Relaxed crystal structures

RbCrCl3 (P3121), relaxed in r2SCAN+U:
{"group": "P3_121", "cell": {"a": 7.103, "c": 8.691}, "sites": [["Cr", "3a", 0.327, 0, "1/3"], ["Rb", "3b", 0.3395, 0, "5/6"], ["Cl", "3b", 0.8466, 0, "5/6"], ["Cl", "6c", 0.1482, 0.6384, 0.5015]]}

CsCrCl3 (P3121), relaxed in r2SCAN+U:
{"group": "P3_121", "cell": {"a": 7.215, "c": 8.846}, "sites": [["Cr", "3a", 0.3258, 0, "1/3"], ["Cs", "3b", 0.3395, 0, "5/6"], ["Cl", "3b", 0.8448, 0, "5/6"], ["Cl", "6c", 0.1494, 0.635, 0.507]]}

RbCr2Cl6 (I-4), relaxed in r2SCAN+U:
{"group": "I-4", "cell": {"a": 6.618, "c": 10.205}, "sites": [["Cr", "2a", 0, 0, 0], ["Cr", "2b", 0, 0, 0.5], ["Rb", "2c", 0, 0.5, 0.25], ["Cl", "4e", 0, 0, 0.2343], ["Cl", "8g", 0.3093, 0.1898, 0.0147]]}

RbCrCl3 (P3121), relaxed in PBE+U:
{"group": "P3_121", "cell": {"a": 7.257, "c": 8.859}, "sites": [["Cr", "3a", 0.3209, 0, "1/3"], ["Rb", "3b", 0.3423, 0, "5/6"], ["Cl", "3b", 0.8574, 0, "5/6"], ["Cl", "6c", 0.137, 0.6198, 0.4996]]}

CrOCl (Pmmn), relaxed in r2SCAN+U:
{"group": "Pmmn", "origin": 1, "cell": {"a": 3.869, "b": 3.199, "c": 8.026}, "sites": [["Cr", "2b", 0, 0.5, 0.1049], ["O", "2a", 0, 0, 0.9487], ["Cl", "2a", 0, 0, 0.3162]]}
